Relaxed crystal structures

Mn2TaO6 (P42nm), relaxed in r2SCAN+U:
{"group": "P4_2nm", "cell": {"a": 4.618, "c": 8.883}, "sites": [["Ta", "2a", 0, 0, 0], ["Mn", "2a", 0, 0, 0.3349], ["Mn", "2a", 0, 0, 0.6669], ["O", "4c", 0.3085, 0.3085, -0.0003], ["O", "4c", 0.3116, 0.3116, 0.3271], ["O", "4c", 0.2985, 0.2985, 0.6651]]}

Sm2MnFeO6 (P21/c), relaxed in r2SCAN+U:
{"group": "P2_1/n", "cell": {"a": 5.38, "b": 5.75, "c": 7.571, "beta": 89.59}, "sites": [["Sm", "4e", 0.9828, 0.0701, 0.2497], ["Mn", "2b", 0.5, 0, 0], ["Fe", "2c", 0, 0.5, 0], ["O", "4e", 0.7041, 0.3131, 0.0517], ["O", "4e", 0.2003, 0.1931, 0.9513], ["O", "4e", 0.0972, 0.4716, 0.257]]}

CaYMn2O6 (Pmn21), relaxed in r2SCAN+U:
{"group": "Pmn2_1", "cell": {"a": 7.483, "b": 5.461, "c": 5.286}, "sites": [["Ca", "2a", 0, 0.1992, 0], ["Y", "2a", 0, 0.6886, 0.4742], ["Mn", "4b", 0.25, 0.2461, 0.4887], ["O", "2a", 0, 0.2774, 0.5703], ["O", "2a", 0, 0.773, 0.8934], ["O", "4b", 0.2022, 0.9498, 0.29], ["O", "4b", 0.2061, 0.4604, 0.1986]]}

Y2MnFeO6 (P31m), relaxed in r2SCAN+U:
{"group": "P31m", "cell": {"a": 6.106, "c": 11.597}, "sites": [["Y", "1a", 0, 0, 0.271], ["Y", "1a", 0, 0, 0.7741], ["Y", "2b", "1/3", "2/3", 0.2262], ["Y", "2b", "1/3", "2/3", 0.732], ["Mn", "3c", 0.3331, 0, -0.0025], ["Fe", "3c", 0.6653, 0, 0.4968], ["O", "3c", 0.3047, 0, 0.1586], ["O", "3c", 0.6921, 0, 0.6627], ["O", "3c", 0.6407, 0, 0.332], ["O", "3c", 0.3604, 0, 0.8366], ["O", "1a", 0, 0, 0.4753], ["O", "1a", 0, 0, 0.9734], ["O", "2b", "1/3", "2/3", 0.0169], ["O", "2b", "1/3", "2/3", 0.5151]]}
